Relaxed point defects in Ge5Al2O13 (C2/c)

Each is one defect in a periodic cell, named by the atoms that it adds and removes. Nearby atoms may have rearranged, and its site needn't be the most stable one. Unless it was free, the lattice is the bulk crystal's, which may come from another functional.

One interstitial H atom (Al16Ge40HO104, charge +1), loosely relaxed in r2SCAN+rVV10:
161
Lattice="0.2294 -9.5802 -6.8067 -0.2294 -9.5802 6.8067 -10.842 -2.395 -6.8654" pbc="T T T"
O -7.248 -11.143 -11.274
O -10 -15.134 -10.875
O -9.988 -10.354 -10.871
Ge -10.717 -7.208 -10.248
O -9.088 -12.727 -9.836
O -9.076 -7.949 -9.835
Ge -7.403 -11.96 -9.604
Al -9.601 -14.343 -9.168
Al -9.598 -9.562 -9.156
O -5.727 -11.163 -9.081
O -8.064 -15.182 -8.834
O -8.061 -10.404 -8.831
O -10.78 -6.24 -8.56
Ge -6.415 -14.376 -8.289
Ge -6.41 -9.592 -8.29
O -4.756 -8.776 -8.01
O -7.371 -12.806 -7.87
O -7.367 -8.022 -7.872
O -10.107 -18.392 -7.474
O -10.123 -13.596 -7.476
Ge -3.091 -9.558 -7.466
O -10.108 -8.82 -7.474
O -10.108 -4.021 -7.471
O -1.418 -10.332 -7.23
O -4.013 -11.141 -7.054
Ge -10.84 -16.769 -6.856
Ge -10.816 -11.966 -6.854
Ge 0.222 -9.578 -6.798
O -6.591 -15.196 -6.624
O -6.585 -10.404 -6.624
O -6.598 -5.616 -6.621
O -9.197 -16.011 -6.437
O -9.187 -11.215 -6.434
O -9.202 -6.435 -6.435
Ge -7.516 -16.78 -6.2
Ge -7.504 -11.986 -6.199
Ge -7.52 -7.202 -6.205
Al -9.718 -19.185 -5.753
Al -9.699 -14.398 -5.765
O -3.239 -13.532 -5.801
Al -9.711 -9.602 -5.753
O -3.24 -8.737 -5.801
Al -9.724 -4.821 -5.757
O -5.845 -17.577 -5.671
O -5.842 -12.783 -5.673
O -5.848 -7.989 -5.669
O -8.176 -18.343 -5.431
O -8.172 -13.547 -5.432
Ge -4.198 -11.96 -5.382
O -8.175 -8.761 -5.431
Ge -4.204 -7.168 -5.378
O -8.19 -3.972 -5.425
O -10.897 -17.718 -5.153
O -10.885 -12.928 -5.153
O 0.164 -10.531 -5.096
Ge -6.53 -19.151 -4.89
Ge -6.526 -14.358 -4.886
Ge -6.526 -9.566 -4.886
Ge -6.548 -4.792 -4.882
O -2.552 -11.153 -4.833
O -2.552 -6.36 -4.837
O -4.879 -15.173 -4.599
O -4.876 -10.385 -4.595
O -4.879 -5.582 -4.598
O -7.486 -15.931 -4.466
Al -1.018 -12.003 -4.497
O -7.484 -11.14 -4.464
Al -1.017 -7.213 -4.501
O -7.497 -6.355 -4.465
O -10.213 -15.146 -4.066
Ge -3.21 -14.384 -4.067
O -10.223 -10.349 -4.072
Ge -3.21 -9.589 -4.073
Ge -3.205 -4.8 -4.073
O -1.533 -13.617 -3.821
O -1.533 -8.825 -3.823
O -4.069 -3.167 -3.67
O -4.149 -17.57 -3.642
O -4.133 -12.798 -3.643
O -4.137 -8.004 -3.643
Ge 0.11 -14.371 -3.397
Ge -10.954 -11.971 -3.448
Ge 0.111 -9.583 -3.404
O -6.702 -18.34 -3.224
O -6.708 -13.543 -3.219
O -6.717 -8.752 -3.22
O -6.697 -3.957 -3.223
O -9.315 -12.732 -3.029
O -9.319 -7.936 -3.032
Ge -7.626 -16.752 -2.797
O -0.629 -15.996 -2.782
Ge -7.633 -11.961 -2.799
O -0.641 -11.198 -2.766
Ge -7.64 -7.168 -2.795
O -0.624 -6.429 -2.776
O -3.355 -15.199 -2.396
O -3.353 -10.408 -2.391
Al -9.836 -9.55 -2.354
O -3.355 -5.611 -2.403
O -5.962 -15.954 -2.264
Al -9.82 -14.344 -2.336
O -5.963 -11.162 -2.261
O -5.971 -6.368 -2.272
Ge -4.318 -16.764 -1.965
O -8.288 -15.194 -2.024
Ge -4.319 -11.988 -1.984
O -8.3 -10.403 -2.024
Ge -4.324 -7.169 -1.992
Ge -4.313 -2.398 -1.975
O 0.056 -13.419 -1.692
O 0.034 -8.654 -1.683
Ge -6.644 -14.38 -1.481
Ge -6.663 -9.59 -1.487
O -2.665 -17.581 -1.439
O -2.666 -12.785 -1.428
O -2.671 -7.998 -1.437
O -2.663 -3.208 -1.435
O -4.995 -13.556 -1.188
O -5.018 -8.749 -1.205
O -4.989 -3.976 -1.21
Al -1.129 -16.734 -1.094
O -7.607 -12.81 -1.063
Al -1.117 -11.968 -1.103
O -7.61 -8.017 -1.062
Al -1.129 -7.16 -1.091
Al -1.126 -2.37 -1.085
Ge -3.322 -14.352 -0.668
Ge -3.389 -9.527 -0.703
Ge -3.321 -4.766 -0.662
O -1.645 -15.118 -0.418
O -1.646 -5.544 -0.423
O -1.704 -10.367 -0.301
O -4.249 -15.932 -0.235
O -4.251 -11.145 -0.234
O -4.249 -6.352 -0.248
Ge -0.002 -4.794 0.007
O -6.819 -10.411 0.185
O -9.436 -11.219 0.373
O -0.744 -17.533 0.623
O -0.735 -12.745 0.633
Ge -7.767 -11.992 0.603
O -0.744 -7.965 0.621
O -0.742 -3.166 0.623
H -2.242 -10.755 0.943
O -3.469 -13.519 1.002
O -3.48 -8.747 1.002
O -6.104 -12.797 1.13
Ge -4.493 -11.994 1.398
Ge -4.435 -7.159 1.417
O -0.06 -5.742 1.707
O -2.662 -11.117 1.867
O -2.782 -6.369 1.969
O -5.075 -10.4 2.199
Al -1.24 -7.207 2.307
Al -1.149 -12.057 2.371
Ge -3.464 -9.544 2.766
O -1.75 -13.633 2.994
O -1.764 -8.831 2.97
O -0.854 -11.208 4.031
O -3.561 -10.42 4.383
O -0.177 -8.631 5.11

One interstitial H atom (Al16Ge40HO104, charge +1), loosely relaxed in HSE06:
161
Lattice="0.2294 -9.5802 -6.8067 -0.2294 -9.5802 6.8067 -10.842 -2.395 -6.8654" pbc="T T T"
O -7.24 -11.145 -11.275
O -10.005 -15.137 -10.875
O -9.993 -10.357 -10.87
Ge -10.716 -7.209 -10.247
O -9.088 -12.722 -9.835
O -9.076 -7.944 -9.833
Ge -7.401 -11.961 -9.604
Al -9.598 -14.341 -9.171
Al -9.597 -9.56 -9.158
O -5.727 -11.163 -9.076
O -8.06 -15.184 -8.841
O -8.056 -10.404 -8.838
O -10.779 -6.239 -8.561
Ge -6.415 -14.374 -8.293
Ge -6.411 -9.591 -8.293
O -4.755 -8.776 -8.016
O -7.362 -12.804 -7.87
O -7.358 -8.02 -7.874
O -10.112 -18.389 -7.474
O -10.128 -13.594 -7.476
Ge -3.093 -9.556 -7.466
O -10.112 -8.818 -7.474
O -10.114 -4.018 -7.47
O -1.418 -10.326 -7.232
O -4.006 -11.142 -7.052
Ge -10.839 -16.769 -6.855
Ge -10.819 -11.968 -6.853
Ge 0.222 -9.578 -6.798
O -6.596 -15.194 -6.627
O -6.591 -10.402 -6.627
O -6.605 -5.615 -6.624
O -9.197 -16.017 -6.435
O -9.189 -11.221 -6.433
O -9.203 -6.441 -6.432
Ge -7.513 -16.779 -6.2
Ge -7.503 -11.985 -6.2
Ge -7.517 -7.203 -6.206
Al -9.716 -19.187 -5.755
Al -9.695 -14.4 -5.768
O -3.247 -13.533 -5.801
Al -9.709 -9.605 -5.756
O -3.248 -8.739 -5.8
Al -9.722 -4.824 -5.759
O -5.845 -17.577 -5.665
O -5.843 -12.781 -5.668
O -5.848 -7.988 -5.664
O -8.172 -18.342 -5.438
O -8.167 -13.547 -5.44
Ge -4.197 -11.961 -5.379
O -8.17 -8.761 -5.438
Ge -4.203 -7.169 -5.374
O -8.186 -3.972 -5.433
O -10.897 -17.719 -5.152
O -10.882 -12.928 -5.152
O 0.163 -10.531 -5.096
Ge -6.532 -19.152 -4.894
Ge -6.527 -14.358 -4.89
Ge -6.527 -9.567 -4.889
Ge -6.55 -4.794 -4.885
O -2.556 -11.152 -4.827
O -2.555 -6.359 -4.831
O -4.878 -15.171 -4.605
O -4.876 -10.384 -4.602
O -4.88 -5.582 -4.604
O -7.476 -15.934 -4.466
Al -1.02 -12.004 -4.496
O -7.475 -11.142 -4.465
Al -1.019 -7.215 -4.499
O -7.488 -6.358 -4.465
O -10.215 -15.15 -4.065
Ge -3.212 -14.382 -4.067
O -10.228 -10.352 -4.072
Ge -3.213 -9.588 -4.073
Ge -3.208 -4.801 -4.074
O -1.532 -13.622 -3.824
O -1.532 -8.831 -3.825
O -4.064 -3.165 -3.669
O -4.145 -17.566 -3.639
O -4.127 -12.796 -3.641
O -4.13 -8.002 -3.64
Ge 0.11 -14.371 -3.397
Ge -10.953 -11.971 -3.449
Ge 0.11 -9.584 -3.402
O -6.707 -18.342 -3.227
O -6.714 -13.545 -3.222
O -6.722 -8.754 -3.223
O -6.706 -3.96 -3.227
O -9.315 -12.726 -3.026
O -9.32 -7.931 -3.03
Ge -7.623 -16.753 -2.798
O -0.624 -15.994 -2.783
Ge -7.63 -11.962 -2.799
O -0.636 -11.196 -2.767
Ge -7.637 -7.169 -2.795
O -0.619 -6.428 -2.777
O -3.364 -15.197 -2.395
O -3.362 -10.406 -2.39
Al -9.834 -9.548 -2.356
O -3.363 -5.608 -2.403
O -5.962 -15.954 -2.257
Al -9.818 -14.342 -2.337
O -5.964 -11.163 -2.256
O -5.97 -6.369 -2.265
Ge -4.317 -16.763 -1.961
O -8.283 -15.194 -2.031
Ge -4.318 -11.988 -1.981
O -8.295 -10.403 -2.032
Ge -4.322 -7.168 -1.989
Ge -4.312 -2.396 -1.973
O 0.056 -13.418 -1.692
O 0.032 -8.655 -1.682
Ge -6.645 -14.378 -1.484
Ge -6.664 -9.589 -1.491
O -2.669 -17.58 -1.431
O -2.671 -12.785 -1.42
O -2.676 -7.998 -1.429
O -2.667 -3.207 -1.43
O -4.994 -13.556 -1.195
O -5.016 -8.751 -1.21
O -4.988 -3.975 -1.217
Al -1.13 -16.732 -1.093
O -7.599 -12.807 -1.063
Al -1.118 -11.965 -1.101
O -7.6 -8.015 -1.062
Al -1.13 -7.159 -1.088
Al -1.127 -2.368 -1.083
Ge -3.324 -14.352 -0.668
Ge -3.39 -9.53 -0.702
Ge -3.323 -4.766 -0.663
O -1.643 -15.112 -0.42
O -1.645 -5.537 -0.425
O -1.705 -10.364 -0.301
O -4.242 -15.933 -0.232
O -4.247 -11.148 -0.229
O -4.243 -6.353 -0.246
Ge -0.002 -4.794 0.007
O -6.826 -10.41 0.182
O -9.438 -11.224 0.375
O -0.739 -17.535 0.622
O -0.727 -12.748 0.634
Ge -7.766 -11.991 0.602
O -0.739 -7.967 0.621
O -0.737 -3.169 0.622
O -3.478 -13.521 1.002
H -2.255 -10.761 0.963
O -3.489 -8.748 1.004
O -6.106 -12.797 1.135
Ge -4.497 -11.998 1.4
Ge -4.434 -7.159 1.42
O -0.06 -5.743 1.707
O -2.66 -11.116 1.868
O -2.787 -6.367 1.977
O -5.072 -10.401 2.193
Al -1.242 -7.209 2.309
Al -1.144 -12.061 2.374
Ge -3.468 -9.538 2.767
O -1.749 -13.638 2.992
O -1.764 -8.835 2.97
O -0.849 -11.206 4.029
O -3.569 -10.416 4.381
O -0.178 -8.631 5.109

One interstitial H atom (Al16Ge40HO104, atomic moments summing to 0.9 μB), loosely relaxed in HSE06:
161
Lattice="0.2294 -9.5802 -6.8067 -0.2294 -9.5802 6.8067 -10.842 -2.395 -6.8654" pbc="T T T"
O -7.245 -11.148 -11.275
O -10.003 -15.135 -10.875
O -9.992 -10.356 -10.871
Ge -10.716 -7.208 -10.247
O -9.092 -12.724 -9.834
O -9.081 -7.945 -9.833
Ge -7.403 -11.959 -9.603
Al -9.6 -14.342 -9.172
Al -9.599 -9.56 -9.159
O -5.73 -11.163 -9.077
O -8.066 -15.182 -8.84
O -8.063 -10.402 -8.837
O -10.779 -6.24 -8.56
Ge -6.417 -14.373 -8.293
Ge -6.412 -9.589 -8.294
O -4.755 -8.775 -8.014
O -7.366 -12.802 -7.87
O -7.363 -8.018 -7.872
O -10.11 -18.391 -7.475
O -10.125 -13.596 -7.477
Ge -3.092 -9.555 -7.468
O -10.111 -8.819 -7.475
O -10.113 -4.02 -7.472
O -1.413 -10.328 -7.232
O -4.005 -11.142 -7.052
Ge -10.838 -16.77 -6.855
Ge -10.818 -11.969 -6.853
Ge 0.221 -9.578 -6.798
O -6.599 -15.193 -6.627
O -6.594 -10.402 -6.626
O -6.608 -5.616 -6.624
O -9.199 -16.016 -6.434
O -9.193 -11.22 -6.432
O -9.207 -6.44 -6.431
Ge -7.514 -16.781 -6.199
Ge -7.504 -11.987 -6.198
Ge -7.519 -7.205 -6.203
Al -9.719 -19.187 -5.756
Al -9.698 -14.4 -5.769
O -3.244 -13.535 -5.801
Al -9.712 -9.605 -5.757
O -3.245 -8.741 -5.8
Al -9.726 -4.824 -5.76
O -5.848 -17.576 -5.667
O -5.845 -12.782 -5.668
O -5.85 -7.99 -5.664
O -8.179 -18.343 -5.438
O -8.173 -13.548 -5.44
Ge -4.196 -11.962 -5.379
O -8.177 -8.762 -5.437
Ge -4.202 -7.17 -5.374
O -8.193 -3.974 -5.433
O -10.897 -17.719 -5.152
O -10.878 -12.927 -5.152
O 0.163 -10.53 -5.096
Ge -6.534 -19.152 -4.894
Ge -6.529 -14.359 -4.89
Ge -6.528 -9.568 -4.889
Ge -6.551 -4.796 -4.885
O -2.551 -11.154 -4.827
O -2.549 -6.362 -4.831
O -4.876 -15.171 -4.604
O -4.875 -10.384 -4.601
O -4.878 -5.583 -4.603
O -7.479 -15.935 -4.466
Al -1.017 -12.004 -4.494
O -7.478 -11.144 -4.465
Al -1.016 -7.215 -4.498
O -7.491 -6.361 -4.464
O -10.214 -15.148 -4.066
Ge -3.21 -14.384 -4.068
O -10.225 -10.35 -4.073
Ge -3.212 -9.589 -4.075
Ge -3.206 -4.802 -4.076
O -1.528 -13.62 -3.823
O -1.528 -8.829 -3.825
O -4.064 -3.166 -3.669
O -4.144 -17.564 -3.638
O -4.126 -12.796 -3.641
O -4.129 -8.001 -3.641
Ge 0.11 -14.37 -3.397
Ge -10.953 -11.971 -3.449
Ge 0.11 -9.584 -3.402
O -6.71 -18.34 -3.226
O -6.715 -13.545 -3.222
O -6.724 -8.754 -3.223
O -6.709 -3.961 -3.226
O -9.318 -12.728 -3.026
O -9.323 -7.932 -3.029
Ge -7.625 -16.751 -2.796
O -0.623 -15.994 -2.782
Ge -7.632 -11.96 -2.798
O -0.637 -11.198 -2.765
Ge -7.639 -7.168 -2.793
O -0.619 -6.429 -2.776
O -3.362 -15.194 -2.395
O -3.359 -10.403 -2.391
Al -9.836 -9.548 -2.358
O -3.361 -5.605 -2.404
O -5.965 -15.953 -2.258
Al -9.821 -14.342 -2.339
O -5.967 -11.163 -2.258
O -5.973 -6.368 -2.265
Ge -4.317 -16.762 -1.96
O -8.29 -15.192 -2.031
Ge -4.316 -11.986 -1.981
O -8.301 -10.401 -2.033
Ge -4.321 -7.167 -1.989
Ge -4.311 -2.395 -1.973
O 0.057 -13.418 -1.692
O 0.034 -8.656 -1.682
Ge -6.647 -14.378 -1.484
Ge -6.665 -9.589 -1.491
O -2.663 -17.578 -1.431
O -2.664 -12.784 -1.419
O -2.669 -7.997 -1.429
O -2.661 -3.207 -1.429
O -4.993 -13.556 -1.194
O -5.015 -8.75 -1.21
O -4.988 -3.975 -1.215
Al -1.127 -16.733 -1.092
O -7.603 -12.806 -1.063
Al -1.114 -11.966 -1.099
O -7.604 -8.013 -1.063
Al -1.127 -7.159 -1.087
Al -1.124 -2.369 -1.082
Ge -3.322 -14.351 -0.669
Ge -3.389 -9.527 -0.703
Ge -3.321 -4.764 -0.664
O -1.638 -15.114 -0.421
O -1.641 -5.54 -0.426
O -1.698 -10.368 -0.299
O -4.241 -15.934 -0.233
O -4.248 -11.147 -0.232
O -4.242 -6.351 -0.246
Ge -0.002 -4.794 0.007
O -6.83 -10.41 0.181
O -9.442 -11.223 0.375
O -0.739 -17.533 0.622
O -0.725 -12.749 0.634
Ge -7.77 -11.993 0.604
O -0.739 -7.966 0.623
O -0.737 -3.168 0.624
O -3.475 -13.525 1.002
H -2.249 -10.764 0.963
O -3.485 -8.748 1.003
O -6.11 -12.8 1.134
Ge -4.498 -12 1.399
Ge -4.434 -7.158 1.42
O -0.06 -5.742 1.707
O -2.646 -11.116 1.86
O -2.781 -6.367 1.977
O -5.07 -10.4 2.193
Al -1.24 -7.208 2.31
Al -1.141 -12.059 2.373
Ge -3.466 -9.538 2.765
O -1.744 -13.635 2.991
O -1.759 -8.832 2.971
O -0.85 -11.208 4.029
O -3.567 -10.414 4.382
O -0.176 -8.632 5.109
